Relaxed surfaces of Sr2FeTiO6 (I4/m)

Miller indices refer to the conventional cell with roughly a = 5.4 Å, c = 8.0 Å. A slab's termination, or an adsorbate's site, needn't be the most stable one. Unless it was free, the lattice is the bulk crystal's, which may come from another functional.

A (100) slab (8 Fe, 48 O, 16 Sr and 8 Ti atoms), relaxed in r2SCAN:
80
Lattice="8.0805 0 0 0 10.751 0 0 0 26.0313" pbc="T T F"
O 0 3.998 7.927
O 0 9.373 7.927
O 4.04 1.726 7.986
O 4.04 7.102 7.987
O 2.082 0.01 8.977
O 5.999 0.01 8.977
Ti 4.04 0.33 9.021
Sr 1.983 2.775 8.972
Sr 6.097 2.775 8.972
Fe 0 5.266 9.046
O 2.082 5.385 8.977
O 5.999 5.385 8.977
Ti 4.04 5.706 9.021
Sr 1.983 8.151 8.972
Sr 6.097 8.151 8.972
Fe 0 10.642 9.046
O 0 1.507 9.965
O 0 6.883 9.965
O 4.04 3.788 10.196
O 4.04 9.163 10.196
O 4.04 1.186 10.63
O 0 4.206 10.554
O 4.04 6.562 10.63
O 0 9.582 10.554
Ti 0 2.627 11.666
O 1.916 2.653 11.655
O 6.164 2.653 11.655
Fe 4.04 2.757 11.676
Sr 2.024 5.362 11.684
Sr 6.057 5.362 11.684
Ti 0 8.002 11.666
O 1.916 8.028 11.655
O 6.164 8.028 11.655
Fe 4.04 8.132 11.676
Sr 2.024 10.738 11.684
Sr 6.057 10.738 11.684
O 4.04 4.212 12.786
O 4.04 9.587 12.786
O 0 1.069 12.852
O 0 6.445 12.852
O 4.04 1.617 13.18
O 0 3.85 13.246
O 4.04 6.993 13.18
O 0 9.226 13.246
Sr 2.017 2.7 14.348
Sr 6.064 2.7 14.348
Sr 2.017 8.075 14.348
Sr 6.064 8.075 14.348
O 2.124 0.034 14.376
O 5.957 0.034 14.376
Ti 4.04 0.06 14.365
Fe 0 5.305 14.356
O 2.124 5.409 14.376
Ti 4.04 5.435 14.365
O 5.957 5.409 14.376
Fe 0 10.681 14.356
O 0 1.5 15.401
O 0 6.876 15.401
O 4.04 3.856 15.477
O 4.04 9.231 15.477
O 0 4.275 15.835
O 0 9.65 15.835
O 4.04 1.179 16.066
O 4.04 6.555 16.066
Ti 0 2.356 17.011
Fe 4.04 2.796 16.985
Ti 0 7.732 17.011
Fe 4.04 8.171 16.985
O 1.958 2.677 17.054
O 6.122 2.677 17.054
Sr 2.057 5.287 17.059
Sr 6.023 5.287 17.059
O 1.958 8.052 17.054
O 6.122 8.052 17.054
Sr 2.057 10.663 17.059
Sr 6.023 10.663 17.059
O 0 0.961 18.045
O 0 6.336 18.045
O 4.04 4.064 18.105
O 4.04 9.44 18.105

A (001) slab (6 Fe, 36 O, 12 Sr and 6 Ti atoms), relaxed in r2SCAN with the first 20 atoms held:
60
Lattice="7.602 0 0 0.0006 7.6016 0 0 0 25.611" pbc="T T F"
Ti 0 0 11.74
Fe 3.801 0 11.74
O 1.968 0.151 11.74
O 3.953 1.834 11.74
O 7.451 1.967 11.74
O 1.834 3.649 11.74
Fe 0 3.801 11.74
Ti 3.801 3.801 11.74
O 5.769 3.952 11.74
O 0.152 5.635 11.74
O 3.65 5.767 11.74
O 5.635 7.45 11.74
O 0 0 13.65
O 3.801 3.801 13.65
Sr 1.901 1.9 13.761
Sr 5.702 1.9 13.76
Sr 1.901 5.701 13.76
Sr 5.702 5.701 13.761
O 3.801 0 13.871
O 0 3.801 13.871
O 5.758 0.009 7.736
O 0.009 1.847 7.73
O 3.792 1.954 7.73
O 1.957 3.81 7.736
O 5.646 3.792 7.736
O 3.81 5.648 7.73
O 7.594 5.755 7.73
O 1.845 7.593 7.736
Fe 0 0 7.793
Ti 3.801 0 7.818
Ti 0 3.801 7.818
Fe 3.801 3.801 7.793
O 3.801 0 9.612
Sr 1.901 1.9 9.627
Sr 5.702 1.9 9.628
O 0 3.801 9.612
Sr 1.901 5.701 9.628
Sr 5.702 5.701 9.627
O 0 0 9.814
O 3.801 3.801 9.814
Ti 3.801 0 15.792
O 5.753 0.057 15.8
O 0.058 1.85 15.801
O 3.744 1.951 15.801
O 5.651 3.743 15.8
Ti 0 3.801 15.792
O 1.952 3.858 15.8
O 3.859 5.65 15.801
O 7.545 5.752 15.801
O 1.85 7.544 15.8
Fe 0 0 15.895
Fe 3.801 3.801 15.895
Sr 1.901 1.9 17.625
Sr 5.702 1.9 17.625
Sr 1.901 5.701 17.625
Sr 5.702 5.701 17.625
O 3.801 0 17.744
O 0 3.801 17.744
O 0 0 17.878
O 3.801 3.801 17.878
